Relaxed structures from a DFT study of Nb at the coincidence interface of Mo(110) with Ti-terminated TiN(111)

They can include metastable forms and reference structures, such as a clean host or a free molecule. Learned potentials proposed many of the starting structures, and made any amorphous part.

A periodic cell (Mo83N39NbTi52), relaxed in r2SCAN with the first 40 atoms held:
175
Lattice="7.2762 2.5725 0 -1.819 12.8626 0 1.4082 1.3979 23.1221" pbc="T T T"
N 3.259 3.461 18.85
N 6.189 3.461 18.849
N 0.016 13.747 18.849
N 1.681 6.017 18.855
N 4.643 6.024 18.851
N 7.595 6.029 18.851
N 3.031 8.578 18.867
N 5.992 8.583 18.862
N 7.358 11.148 18.868
N 1.496 11.155 18.86
N 4.421 11.15 18.865
N 2.935 13.741 18.851
N 5.852 13.734 18.855
Ti 1.846 2.611 20.042
Ti 4.768 2.605 20.049
Ti 3.209 5.189 20.025
Ti 6.176 5.189 20.032
Ti 1.546 7.737 20.031
Ti 4.521 7.745 20.024
Ti 7.502 7.755 20.022
Ti 2.92 10.304 20.05
Ti 5.861 10.306 20.041
Ti -0.001 10.304 20.053
Ti 1.472 12.885 20.053
Ti 4.369 12.88 20.054
Ti 5.852 15.462 20.052
Mo 3.229 3.897 22.427
Mo 5.931 3.897 22.409
Mo 2.426 6.517 22.389
Mo 5.132 6.501 22.402
Mo 7.82 6.482 22.423
Mo 1.534 9.121 22.399
Mo 4.26 9.118 22.399
Mo 6.982 9.105 22.392
Mo 0.562 11.66 22.371
Mo 3.323 11.675 22.378
Mo 6.073 11.687 22.39
Mo -0.437 14.193 22.389
Mo 2.311 14.204 22.375
Mo 5.072 14.217 22.37
Mo 0.953 1.242 1.494
Mo 0.056 3.821 1.524
Mo 2.775 3.821 1.514
Mo 5.499 3.818 1.504
Mo 1.893 6.394 1.507
Mo 4.614 6.395 1.518
Mo 0.98 8.973 1.47
Mo 3.714 8.971 1.479
Mo 6.444 8.968 1.491
Mo 0.051 11.542 1.466
Mo 2.785 11.545 1.462
Mo 5.52 11.548 1.467
Mo 1.864 14.107 1.484
Mo 4.594 14.11 1.472
Mo 1.876 2.533 3.726
Mo 4.6 2.537 3.715
Mo 0.967 5.109 3.723
Mo 3.696 5.108 3.724
Mo 6.425 5.107 3.724
Mo 0.06 7.683 3.706
Mo 2.786 7.683 3.711
Mo 5.513 7.682 3.718
Mo -0.847 10.253 3.693
Mo 1.883 10.254 3.695
Mo 4.61 10.255 3.701
Mo 0.965 12.825 3.701
Mo 3.696 12.828 3.701
Mo 5.509 15.399 3.707
Mo 0.979 1.26 5.942
Mo 1.878 6.397 5.948
Mo 0.97 8.967 5.929
Mo 3.699 8.967 5.938
Mo 6.427 8.968 5.942
Mo 0.064 11.539 5.932
Mo 2.785 11.538 5.929
Mo 5.513 11.54 5.929
Mo 1.884 14.114 5.949
Mo 4.605 14.106 5.928
Mo 0.056 3.827 5.958
Mo 2.785 3.829 5.96
Mo 5.512 3.828 5.957
Mo 4.602 6.398 5.951
Mo 0.043 7.685 8.145
Mo -0.829 10.238 8.147
Mo 1.886 10.252 8.139
Mo 4.599 10.253 8.136
Mo 1.891 2.543 8.198
Mo 4.601 2.543 8.193
Mo 0.958 5.11 8.185
Mo 3.689 5.111 8.193
Mo 6.417 5.126 8.195
Mo 2.768 7.684 8.161
Mo 5.5 7.681 8.175
Mo 1.002 12.831 8.171
Mo 3.707 12.826 8.16
Nb 5.532 15.404 8.186
Mo 1.029 1.28 10.428
Mo 2.771 3.822 10.414
Mo 5.534 3.833 10.421
Mo 1.809 6.359 10.384
Mo 4.541 6.365 10.395
Mo 7.288 6.376 10.404
Mo 3.64 8.947 10.393
Mo 6.361 8.936 10.386
Mo 0.926 8.961 10.395
Mo 0.133 11.579 10.373
Mo 2.821 11.566 10.361
Mo 5.506 11.55 10.374
Mo 1.96 14.144 10.406
Mo 4.693 14.14 10.404
Ti 1.81 2.599 12.73
Ti 4.704 2.595 12.735
Ti 0.348 5.178 12.735
Ti 3.274 5.178 12.732
Ti 6.185 5.177 12.733
Ti 4.675 7.749 12.747
Ti 1.424 12.875 12.74
Ti 4.357 12.87 12.745
Ti 5.787 15.452 12.736
Ti 1.708 7.745 12.757
Ti 0.04 10.293 12.758
Ti 3.019 10.297 12.761
Ti 6.004 10.306 12.761
N 3.257 1.736 13.935
N 1.776 4.329 13.921
N 4.698 4.322 13.927
N 7.615 4.316 13.931
N 0.227 6.902 13.916
N 3.182 6.906 13.915
N 6.123 6.905 13.917
N 1.575 9.462 13.93
N 4.539 9.469 13.922
N 0.01 12.02 13.936
N 2.945 12.022 13.934
N 5.892 12.028 13.933
N 4.359 14.595 13.936
Ti 3.223 3.463 15.131
Ti 6.149 3.458 15.13
Ti 1.703 6.045 15.134
Ti 4.64 6.043 15.133
Ti 7.572 6.039 15.131
Ti 0.139 8.605 15.141
Ti 3.09 8.612 15.14
Ti 6.037 8.616 15.137
Ti 1.514 11.169 15.135
Ti 4.463 11.172 15.138
Ti -0.019 13.743 15.129
Ti 2.911 13.74 15.129
Ti 5.847 13.739 15.131
N 1.793 2.598 16.387
N 4.72 2.597 16.39
N 3.198 5.17 16.384
N 6.137 5.171 16.384
N 1.63 7.741 16.393
N 4.582 7.741 16.388
N 7.531 7.742 16.385
N 0.067 10.311 16.4
N 3.009 10.312 16.399
N 5.956 10.313 16.397
N 1.477 12.884 16.396
N 4.407 12.883 16.399
N 5.827 15.458 16.393
Ti 1.748 4.311 17.648
Ti 3.122 6.874 17.643
Ti 6.075 6.879 17.644
Ti 1.563 9.437 17.65
Ti 4.503 9.437 17.648
Ti 7.448 9.441 17.645
Ti 4.693 4.314 17.652
Ti 7.632 4.315 17.655
Ti 0.047 12.021 17.654
Ti 2.974 12.016 17.653
Ti 5.904 12.012 17.651
Ti 1.47 14.603 17.656
Ti 4.398 14.598 17.655

A periodic cell (Mo83N39NbTi52), relaxed in r2SCAN with the first 40 atoms held:
175
Lattice="7.2762 2.5725 0 -1.819 12.8626 0 1.4082 1.3979 23.1221" pbc="T T T"
N 3.259 3.461 18.85
N 6.189 3.461 18.849
N 0.016 13.747 18.849
N 1.681 6.017 18.855
N 4.643 6.024 18.851
N 7.595 6.029 18.851
N 3.031 8.578 18.867
N 5.992 8.583 18.862
N 7.358 11.148 18.868
N 1.496 11.155 18.86
N 4.421 11.15 18.865
N 2.935 13.741 18.851
N 5.852 13.734 18.855
Ti 1.846 2.611 20.042
Ti 4.768 2.605 20.049
Ti 3.209 5.189 20.025
Ti 6.176 5.189 20.032
Ti 1.546 7.737 20.031
Ti 4.521 7.745 20.024
Ti 7.502 7.755 20.022
Ti 2.92 10.304 20.05
Ti 5.861 10.306 20.041
Ti -0.001 10.304 20.053
Ti 1.472 12.885 20.053
Ti 4.369 12.88 20.054
Ti 5.852 15.462 20.052
Mo 3.229 3.897 22.427
Mo 5.931 3.897 22.409
Mo 2.426 6.517 22.389
Mo 5.132 6.501 22.402
Mo 7.82 6.482 22.423
Mo 1.534 9.121 22.399
Mo 4.26 9.118 22.399
Mo 6.982 9.105 22.392
Mo 0.562 11.66 22.371
Mo 3.323 11.675 22.378
Mo 6.073 11.687 22.39
Mo -0.437 14.193 22.389
Mo 2.311 14.204 22.375
Mo 5.072 14.217 22.37
Mo 0.953 1.243 1.493
Mo 0.056 3.822 1.522
Mo 2.775 3.819 1.517
Mo 5.5 3.818 1.502
Mo 1.894 6.394 1.506
Mo 4.614 6.395 1.519
Mo 0.979 8.974 1.472
Mo 3.714 8.97 1.478
Mo 6.445 8.968 1.491
Mo 0.05 11.542 1.466
Mo 2.785 11.546 1.463
Mo 5.52 11.546 1.464
Mo 1.864 14.106 1.483
Mo 4.594 14.11 1.474
Mo 1.875 2.535 3.721
Mo 4.601 2.534 3.72
Mo 0.968 5.109 3.723
Mo 3.698 5.107 3.726
Mo 6.425 5.107 3.724
Mo 0.061 7.682 3.706
Mo 2.787 7.683 3.712
Mo 5.514 7.682 3.716
Mo -0.848 10.256 3.699
Mo 1.884 10.253 3.695
Mo 4.612 10.254 3.699
Mo 0.963 12.827 3.7
Mo 3.698 12.826 3.695
Mo 5.507 15.4 3.708
Mo 1.878 6.395 5.949
Mo 0.968 8.966 5.931
Mo 3.702 8.965 5.933
Mo 6.428 8.966 5.943
Mo 0.054 11.534 5.921
Mo 2.791 11.54 5.926
Mo 5.514 11.538 5.927
Mo 1.892 14.123 5.935
Mo 4.612 14.115 5.942
Mo 0.968 1.256 5.952
Mo 0.054 3.826 5.956
Mo 2.787 3.827 5.962
Mo 5.517 3.829 5.96
Mo 4.605 6.397 5.955
Mo 0.042 7.681 8.145
Mo 1.893 10.237 8.137
Mo -0.841 10.252 8.148
Mo 4.604 10.252 8.137
Mo 4.626 2.547 8.194
Mo 1.878 2.556 8.195
Mo 0.958 5.106 8.185
Mo 3.694 5.108 8.192
Mo 6.426 5.111 8.197
Mo 2.767 7.684 8.16
Mo 5.498 7.681 8.175
Nb 0.988 12.833 8.174
Mo 3.734 12.831 8.159
Mo 5.515 15.409 8.184
Mo 1.024 1.274 10.418
Mo 2.772 3.818 10.413
Mo 5.538 3.836 10.417
Mo 1.81 6.357 10.384
Mo 4.544 6.364 10.391
Mo 7.288 6.376 10.406
Mo 3.641 8.945 10.397
Mo 6.362 8.934 10.387
Mo 0.927 8.959 10.392
Mo 5.504 11.548 10.377
Mo 0.132 11.569 10.385
Mo 2.822 11.571 10.366
Mo 1.968 14.153 10.418
Mo 4.698 14.151 10.388
Ti 1.808 2.601 12.734
Ti 4.705 2.595 12.731
Ti 0.347 5.178 12.737
Ti 3.275 5.179 12.731
Ti 6.185 5.176 12.73
Ti 4.674 7.749 12.747
Ti 1.423 12.875 12.741
Ti 4.358 12.87 12.748
Ti 5.784 15.453 12.736
Ti 1.706 7.744 12.757
Ti 0.038 10.294 12.757
Ti 3.019 10.297 12.761
Ti 6.003 10.306 12.762
N 3.256 1.738 13.934
N 1.776 4.329 13.921
N 4.697 4.323 13.926
N 7.615 4.316 13.931
N 0.227 6.902 13.916
N 3.181 6.906 13.914
N 6.123 6.905 13.917
N 1.573 9.462 13.93
N 4.539 9.468 13.923
N 0.009 12.02 13.935
N 2.945 12.022 13.934
N 5.892 12.027 13.934
N 4.357 14.594 13.936
Ti 3.223 3.463 15.13
Ti 6.149 3.458 15.129
Ti 1.703 6.044 15.134
Ti 4.639 6.043 15.132
Ti 7.571 6.04 15.132
Ti 0.138 8.605 15.141
Ti 3.089 8.611 15.14
Ti 6.037 8.617 15.137
Ti 1.513 11.169 15.134
Ti 4.462 11.173 15.139
Ti -0.02 13.743 15.129
Ti 2.911 13.741 15.129
Ti 5.847 13.74 15.131
N 1.792 2.598 16.387
N 4.72 2.597 16.39
N 3.199 5.17 16.384
N 6.136 5.171 16.384
N 1.63 7.741 16.392
N 4.582 7.741 16.388
N 7.531 7.742 16.385
N 0.066 10.311 16.401
N 3.008 10.312 16.399
N 5.956 10.313 16.397
N 1.477 12.884 16.397
N 4.407 12.883 16.399
N 5.827 15.458 16.393
Ti 1.748 4.311 17.648
Ti 3.122 6.874 17.643
Ti 6.074 6.879 17.644
Ti 1.563 9.438 17.649
Ti 4.503 9.437 17.647
Ti 7.449 9.441 17.645
Ti 4.693 4.314 17.652
Ti 7.632 4.314 17.655
Ti 0.048 12.021 17.654
Ti 2.974 12.016 17.653
Ti 5.904 12.012 17.651
Ti 1.47 14.603 17.656
Ti 4.398 14.598 17.655

A periodic cell (Mo83N39NbTi52), relaxed in r2SCAN with the first 40 atoms held:
175
Lattice="7.2762 2.5725 0 -1.819 12.8626 0 1.4082 1.3979 23.1221" pbc="T T T"
N 3.259 3.461 18.85
N 6.189 3.461 18.849
N 0.016 13.747 18.849
N 1.681 6.017 18.855
N 4.643 6.024 18.851
N 7.595 6.029 18.851
N 3.031 8.578 18.867
N 5.992 8.583 18.862
N 7.358 11.148 18.868
N 1.496 11.155 18.86
N 4.421 11.15 18.865
N 2.935 13.741 18.851
N 5.852 13.734 18.855
Ti 1.846 2.611 20.042
Ti 4.768 2.605 20.049
Ti 3.209 5.189 20.025
Ti 6.176 5.189 20.032
Ti 1.546 7.737 20.031
Ti 4.521 7.745 20.024
Ti 7.502 7.755 20.022
Ti 2.92 10.304 20.05
Ti 5.861 10.306 20.041
Ti -0.001 10.304 20.053
Ti 1.472 12.885 20.053
Ti 4.369 12.88 20.054
Ti 5.852 15.462 20.052
Mo 3.229 3.897 22.427
Mo 5.931 3.897 22.409
Mo 2.426 6.517 22.389
Mo 5.132 6.501 22.402
Mo 7.82 6.482 22.423
Mo 1.534 9.121 22.399
Mo 4.26 9.118 22.399
Mo 6.982 9.105 22.392
Mo 0.562 11.66 22.371
Mo 3.323 11.675 22.378
Mo 6.073 11.687 22.39
Mo -0.437 14.193 22.389
Mo 2.311 14.204 22.375
Mo 5.072 14.217 22.37
Mo 0.953 1.243 1.493
Mo 0.055 3.822 1.523
Mo 2.775 3.821 1.518
Mo 5.5 3.818 1.505
Mo 1.894 6.396 1.506
Mo 4.613 6.395 1.519
Mo 0.978 8.975 1.47
Mo 3.713 8.973 1.478
Mo 6.444 8.968 1.493
Mo 0.05 11.542 1.465
Mo 2.784 11.547 1.464
Mo 5.52 11.548 1.465
Mo 1.864 14.106 1.481
Mo 4.594 14.111 1.473
Mo 1.88 2.533 3.721
Mo 4.604 2.537 3.72
Mo 0.966 5.109 3.726
Mo 3.696 5.11 3.724
Mo 6.428 5.107 3.723
Mo 0.058 7.685 3.706
Mo 2.782 7.685 3.71
Mo 5.511 7.686 3.716
Mo -0.85 10.256 3.695
Mo 1.88 10.256 3.696
Mo 4.608 10.257 3.701
Mo 0.965 12.828 3.702
Mo 3.695 12.828 3.698
Mo 5.511 15.398 3.708
Mo 0.062 3.834 5.944
Mo 5.508 3.817 5.947
Mo 1.878 6.404 5.945
Mo 4.599 6.402 5.948
Mo 0.967 8.973 5.933
Mo 3.695 8.973 5.933
Mo 6.427 8.973 5.94
Mo 0.061 11.543 5.935
Mo 2.785 11.545 5.933
Mo 5.513 11.546 5.931
Mo 1.883 14.11 5.949
Mo 4.61 14.113 5.943
Mo 0.975 1.248 5.952
Mo 2.784 3.825 5.961
Mo 0.047 7.69 8.145
Mo -0.839 10.262 8.148
Mo 1.884 10.259 8.138
Mo 4.604 10.258 8.135
Mo 1.9 2.533 8.197
Mo 4.609 2.534 8.193
Mo 0.959 5.117 8.186
Mo 3.669 5.111 8.192
Nb 6.422 5.109 8.198
Mo 2.767 7.691 8.162
Mo 5.489 7.705 8.173
Mo 0.983 12.832 8.172
Mo 3.709 12.833 8.159
Mo 5.536 15.387 8.182
Mo 1.023 1.268 10.418
Mo 2.767 3.816 10.415
Mo 5.525 3.821 10.431
Mo 1.809 6.366 10.388
Mo 4.54 6.364 10.399
Mo 7.287 6.385 10.421
Mo 6.358 8.941 10.388
Mo 0.925 8.968 10.391
Mo 3.638 8.954 10.397
Mo 0.131 11.579 10.369
Mo 2.821 11.572 10.358
Mo 5.504 11.556 10.373
Mo 1.956 14.137 10.405
Mo 4.693 14.149 10.386
Ti 1.812 2.597 12.734
Ti 4.707 2.593 12.73
Ti 0.35 5.176 12.736
Ti 3.274 5.177 12.734
Ti 6.186 5.174 12.734
Ti 4.677 7.749 12.747
Ti 1.423 12.874 12.737
Ti 4.358 12.868 12.746
Ti 5.788 15.449 12.736
Ti 1.708 7.743 12.757
Ti 0.041 10.292 12.758
Ti 3.021 10.296 12.762
Ti 6.006 10.306 12.761
N 3.258 1.735 13.934
N 1.777 4.327 13.922
N 4.698 4.321 13.927
N 7.617 4.314 13.931
N 0.228 6.902 13.917
N 3.182 6.905 13.915
N 6.124 6.904 13.918
N 1.575 9.461 13.93
N 4.54 9.468 13.923
N 0.01 12.019 13.935
N 2.946 12.022 13.934
N 5.893 12.027 13.933
N 4.359 14.593 13.936
Ti 3.224 3.461 15.131
Ti 6.15 3.457 15.13
Ti 1.703 6.043 15.135
Ti 4.64 6.042 15.133
Ti 7.573 6.038 15.133
Ti 0.139 8.605 15.141
Ti 3.09 8.61 15.14
Ti 6.038 8.615 15.137
Ti 1.515 11.168 15.134
Ti 4.464 11.172 15.138
Ti -0.019 13.742 15.129
Ti 2.912 13.739 15.128
Ti 5.848 13.738 15.131
N 1.793 2.597 16.387
N 4.721 2.596 16.39
N 3.199 5.169 16.384
N 6.137 5.17 16.385
N 1.631 7.74 16.393
N 4.582 7.741 16.388
N 7.531 7.741 16.385
N 0.067 10.311 16.4
N 3.009 10.312 16.399
N 5.956 10.312 16.397
N 1.478 12.883 16.396
N 4.408 12.883 16.399
N 5.827 15.457 16.393
Ti 1.749 4.311 17.649
Ti 3.122 6.874 17.643
Ti 6.075 6.879 17.644
Ti 1.563 9.437 17.65
Ti 4.503 9.437 17.648
Ti 7.449 9.44 17.645
Ti 4.693 4.313 17.652
Ti 7.632 4.314 17.655
Ti 0.048 12.02 17.654
Ti 2.974 12.016 17.653
Ti 5.904 12.012 17.651
Ti 1.47 14.602 17.656
Ti 4.398 14.598 17.655

A periodic cell (Mo83N39NbTi52), relaxed in r2SCAN with the first 40 atoms held:
175
Lattice="7.2762 2.5725 0 -1.819 12.8626 0 1.4082 1.3979 23.1221" pbc="T T T"
N 3.259 3.461 18.85
N 6.189 3.461 18.849
N 0.016 13.747 18.849
N 1.681 6.017 18.855
N 4.643 6.024 18.851
N 7.595 6.029 18.851
N 3.031 8.578 18.867
N 5.992 8.583 18.862
N 7.358 11.148 18.868
N 1.496 11.155 18.86
N 4.421 11.15 18.865
N 2.935 13.741 18.851
N 5.852 13.734 18.855
Ti 1.846 2.611 20.042
Ti 4.768 2.605 20.049
Ti 3.209 5.189 20.025
Ti 6.176 5.189 20.032
Ti 1.546 7.737 20.031
Ti 4.521 7.745 20.024
Ti 7.502 7.755 20.022
Ti 2.92 10.304 20.05
Ti 5.861 10.306 20.041
Ti -0.001 10.304 20.053
Ti 1.472 12.885 20.053
Ti 4.369 12.88 20.054
Ti 5.852 15.462 20.052
Mo 3.229 3.897 22.427
Mo 5.931 3.897 22.409
Mo 2.426 6.517 22.389
Mo 5.132 6.501 22.402
Mo 7.82 6.482 22.423
Mo 1.534 9.121 22.399
Mo 4.26 9.118 22.399
Mo 6.982 9.105 22.392
Mo 0.562 11.66 22.371
Mo 3.323 11.675 22.378
Mo 6.073 11.687 22.39
Mo -0.437 14.193 22.389
Mo 2.311 14.204 22.375
Mo 5.072 14.217 22.37
Mo 0.953 1.243 1.492
Mo 0.055 3.822 1.525
Mo 2.775 3.821 1.516
Mo 5.5 3.818 1.504
Mo 1.893 6.396 1.507
Mo 4.614 6.395 1.52
Mo 0.979 8.976 1.47
Mo 3.713 8.972 1.48
Mo 6.444 8.97 1.49
Mo 0.05 11.543 1.466
Mo 2.784 11.547 1.463
Mo 5.519 11.549 1.465
Mo 1.864 14.107 1.483
Mo 4.594 14.11 1.471
Mo 1.879 2.536 3.726
Mo 4.604 2.535 3.715
Mo 0.965 5.112 3.721
Mo 3.698 5.109 3.723
Mo 6.429 5.106 3.724
Mo 0.056 7.686 3.704
Mo 2.783 7.686 3.71
Mo 5.511 7.683 3.721
Mo -0.851 10.257 3.694
Mo 1.879 10.257 3.697
Mo 4.607 10.257 3.701
Mo 0.963 12.829 3.704
Mo 3.694 12.829 3.698
Mo 5.511 15.4 3.708
Mo 2.777 3.817 5.947
Mo 1.872 6.403 5.942
Mo 4.609 6.407 5.939
Mo 0.964 8.976 5.928
Mo 3.698 8.975 5.935
Mo 6.427 8.977 5.938
Mo 0.059 11.545 5.938
Mo 2.784 11.547 5.933
Mo 5.512 11.548 5.931
Mo 4.612 14.115 5.941
Mo 0.97 1.248 5.956
Mo 0.054 3.826 5.957
Mo 5.519 3.821 5.957
Mo 1.882 14.113 5.95
Mo 0.043 7.692 8.147
Mo -0.837 10.261 8.148
Mo 1.885 10.259 8.137
Mo 4.604 10.262 8.136
Mo 1.875 2.53 8.198
Mo 4.623 2.522 8.191
Mo 0.933 5.113 8.185
Nb 3.684 5.11 8.194
Mo 6.44 5.103 8.197
Mo 2.759 7.707 8.159
Mo 5.502 7.692 8.175
Mo 0.978 12.835 8.171
Mo 3.709 12.837 8.16
Mo 5.528 15.402 8.184
Mo 1.02 1.263 10.415
Mo 2.757 3.808 10.428
Mo 5.535 3.827 10.42
Mo 1.807 6.359 10.392
Mo 4.54 6.375 10.412
Mo 7.283 6.374 10.406
Mo 6.36 8.944 10.39
Mo 0.922 8.97 10.395
Mo 3.636 8.955 10.394
Mo 0.128 11.58 10.364
Mo 2.819 11.575 10.357
Mo 5.503 11.558 10.374
Mo 1.956 14.142 10.404
Mo 4.694 14.149 10.388
Ti 1.811 2.597 12.73
Ti 4.707 2.591 12.735
Ti 0.348 5.176 12.738
Ti 3.275 5.177 12.736
Ti 6.187 5.173 12.734
Ti 4.678 7.747 12.747
Ti 1.423 12.873 12.737
Ti 4.358 12.868 12.747
Ti 5.787 15.45 12.732
Ti 1.709 7.744 12.757
Ti 0.043 10.292 12.758
Ti 3.021 10.296 12.761
Ti 6.006 10.305 12.761
N 3.258 1.735 13.934
N 1.777 4.327 13.923
N 4.699 4.32 13.927
N 7.616 4.313 13.931
N 0.228 6.901 13.917
N 3.183 6.904 13.916
N 6.124 6.903 13.918
N 1.576 9.461 13.93
N 4.54 9.468 13.923
N 0.011 12.019 13.935
N 2.946 12.022 13.934
N 5.894 12.027 13.933
N 4.36 14.592 13.935
Ti 3.224 3.461 15.131
Ti 6.15 3.456 15.13
Ti 1.703 6.044 15.135
Ti 4.641 6.041 15.134
Ti 7.573 6.038 15.133
Ti 0.139 8.604 15.141
Ti 3.091 8.611 15.14
Ti 6.038 8.614 15.137
Ti 1.515 11.168 15.134
Ti 4.464 11.172 15.138
Ti -0.018 13.742 15.128
Ti 2.911 13.738 15.129
Ti 5.848 13.739 15.131
N 1.793 2.597 16.387
N 4.721 2.596 16.39
N 3.199 5.169 16.384
N 6.137 5.17 16.385
N 1.631 7.74 16.393
N 4.582 7.74 16.388
N 7.531 7.741 16.385
N 0.067 10.311 16.4
N 3.009 10.312 16.399
N 5.956 10.312 16.397
N 1.478 12.883 16.396
N 4.408 12.883 16.399
N 5.828 15.457 16.393
Ti 1.748 4.311 17.648
Ti 3.123 6.873 17.643
Ti 6.075 6.879 17.645
Ti 1.563 9.437 17.65
Ti 4.503 9.437 17.647
Ti 7.449 9.44 17.645
Ti 4.694 4.313 17.652
Ti 7.632 4.314 17.655
Ti 0.048 12.02 17.654
Ti 2.974 12.015 17.653
Ti 5.904 12.012 17.651
Ti 1.47 14.602 17.656
Ti 4.398 14.598 17.655

A periodic cell (Mo83N39NbTi52), relaxed in r2SCAN with the first 40 atoms held:
175
Lattice="7.2762 2.5725 0 -1.819 12.8626 0 1.4082 1.3979 23.1221" pbc="T T T"
N 3.259 3.461 18.85
N 6.189 3.461 18.849
N 0.016 13.747 18.849
N 1.681 6.017 18.855
N 4.643 6.024 18.851
N 7.595 6.029 18.851
N 3.031 8.578 18.867
N 5.992 8.583 18.862
N 7.358 11.148 18.868
N 1.496 11.155 18.86
N 4.421 11.15 18.865
N 2.935 13.741 18.851
N 5.852 13.734 18.855
Ti 1.846 2.611 20.042
Ti 4.768 2.605 20.049
Ti 3.209 5.189 20.025
Ti 6.176 5.189 20.032
Ti 1.546 7.737 20.031
Ti 4.521 7.745 20.024
Ti 7.502 7.755 20.022
Ti 2.92 10.304 20.05
Ti 5.861 10.306 20.041
Ti -0.001 10.304 20.053
Ti 1.472 12.885 20.053
Ti 4.369 12.88 20.054
Ti 5.852 15.462 20.052
Mo 3.229 3.897 22.427
Mo 5.931 3.897 22.409
Mo 2.426 6.517 22.389
Mo 5.132 6.501 22.402
Mo 7.82 6.482 22.423
Mo 1.534 9.121 22.399
Mo 4.26 9.118 22.399
Mo 6.982 9.105 22.392
Mo 0.562 11.66 22.371
Mo 3.323 11.675 22.378
Mo 6.073 11.687 22.39
Mo -0.437 14.193 22.389
Mo 2.311 14.204 22.375
Mo 5.072 14.217 22.37
Mo 0.953 1.244 1.492
Mo 0.055 3.822 1.522
Mo 2.775 3.82 1.515
Mo 5.5 3.817 1.505
Mo 1.895 6.394 1.506
Mo 4.614 6.394 1.519
Mo 0.98 8.973 1.469
Mo 3.714 8.971 1.48
Mo 6.445 8.968 1.491
Mo 0.051 11.543 1.468
Mo 2.785 11.546 1.464
Mo 5.521 11.547 1.465
Mo 1.864 14.107 1.482
Mo 4.594 14.11 1.472
Mo 1.876 2.535 3.721
Mo 4.6 2.537 3.715
Mo 0.969 5.109 3.721
Mo 3.699 5.107 3.726
Mo 6.428 5.106 3.726
Mo 0.063 7.682 3.704
Mo 2.787 7.682 3.712
Mo 5.515 7.683 3.718
Mo -0.847 10.253 3.693
Mo 1.883 10.256 3.701
Mo 4.612 10.254 3.699
Mo 0.961 12.829 3.701
Mo 3.696 12.827 3.694
Mo 5.508 15.398 3.713
Mo 1.879 6.394 5.949
Mo 0.969 8.964 5.929
Mo 3.7 8.965 5.935
Mo 6.431 8.965 5.938
Mo 0.061 11.544 5.935
Mo 2.78 11.536 5.916
Mo 5.52 11.539 5.924
Mo 1.88 14.119 5.945
Mo 4.619 14.124 5.929
Mo 0.973 1.256 5.956
Mo 0.056 3.825 5.96
Mo 2.784 3.826 5.96
Mo 5.518 3.827 5.962
Mo 4.605 6.396 5.955
Mo 0.046 7.679 8.148
Mo 1.88 10.25 8.137
Mo 4.611 10.236 8.135
Mo -0.813 10.256 8.146
Mo 1.885 2.542 8.197
Mo 4.612 2.559 8.191
Mo 0.955 5.107 8.186
Mo 3.693 5.104 8.192
Mo 6.43 5.109 8.195
Mo 2.766 7.681 8.161
Mo 5.496 7.683 8.175
Mo 0.97 12.839 8.173
Nb 3.72 12.833 8.162
Mo 5.539 15.414 8.185
Mo 1.026 1.278 10.415
Mo 2.77 3.818 10.414
Mo 5.538 3.833 10.416
Mo 1.811 6.355 10.385
Mo 4.544 6.361 10.391
Mo 7.29 6.375 10.402
Mo 3.641 8.944 10.395
Mo 6.363 8.931 10.39
Mo 0.923 8.958 10.395
Mo 0.134 11.582 10.367
Mo 2.821 11.561 10.377
Mo 5.502 11.553 10.383
Mo 1.959 14.149 10.409
Mo 4.706 14.16 10.4
Ti 1.809 2.599 12.731
Ti 4.704 2.597 12.734
Ti 0.346 5.178 12.737
Ti 3.274 5.179 12.732
Ti 6.186 5.176 12.73
Ti 4.673 7.748 12.747
Ti 1.421 12.877 12.741
Ti 5.785 15.453 12.732
Ti 1.705 7.744 12.757
Ti 0.04 10.294 12.757
Ti 3.018 10.296 12.763
Ti 6.003 10.306 12.761
Ti 4.357 12.869 12.751
N 3.257 1.737 13.935
N 1.776 4.329 13.921
N 4.698 4.323 13.926
N 7.615 4.316 13.93
N 0.226 6.902 13.916
N 3.181 6.906 13.915
N 6.122 6.905 13.916
N 1.573 9.461 13.931
N 4.539 9.468 13.923
N 0.008 12.02 13.935
N 2.944 12.022 13.934
N 5.892 12.027 13.934
N 4.358 14.595 13.935
Ti 3.223 3.463 15.131
Ti 6.149 3.458 15.129
Ti 1.703 6.045 15.135
Ti 4.64 6.043 15.132
Ti 7.571 6.04 15.131
Ti 0.137 8.605 15.141
Ti 3.089 8.611 15.14
Ti 6.036 8.616 15.137
Ti 1.513 11.169 15.135
Ti 4.461 11.173 15.138
Ti -0.02 13.744 15.129
Ti 2.91 13.74 15.13
Ti 5.846 13.74 15.131
N 1.792 2.598 16.387
N 4.72 2.597 16.39
N 3.198 5.17 16.384
N 6.136 5.171 16.384
N 1.63 7.74 16.393
N 4.581 7.741 16.388
N 7.53 7.742 16.385
N 0.066 10.311 16.4
N 3.008 10.312 16.4
N 5.955 10.312 16.397
N 1.477 12.884 16.397
N 4.407 12.883 16.399
N 5.827 15.458 16.393
Ti 1.748 4.311 17.648
Ti 3.122 6.874 17.643
Ti 6.075 6.879 17.644
Ti 1.563 9.437 17.65
Ti 4.503 9.437 17.647
Ti 7.449 9.441 17.645
Ti 4.693 4.314 17.652
Ti 7.632 4.314 17.655
Ti 0.047 12.021 17.654
Ti 2.974 12.016 17.653
Ti 5.904 12.012 17.652
Ti 1.47 14.603 17.656
Ti 4.398 14.598 17.655
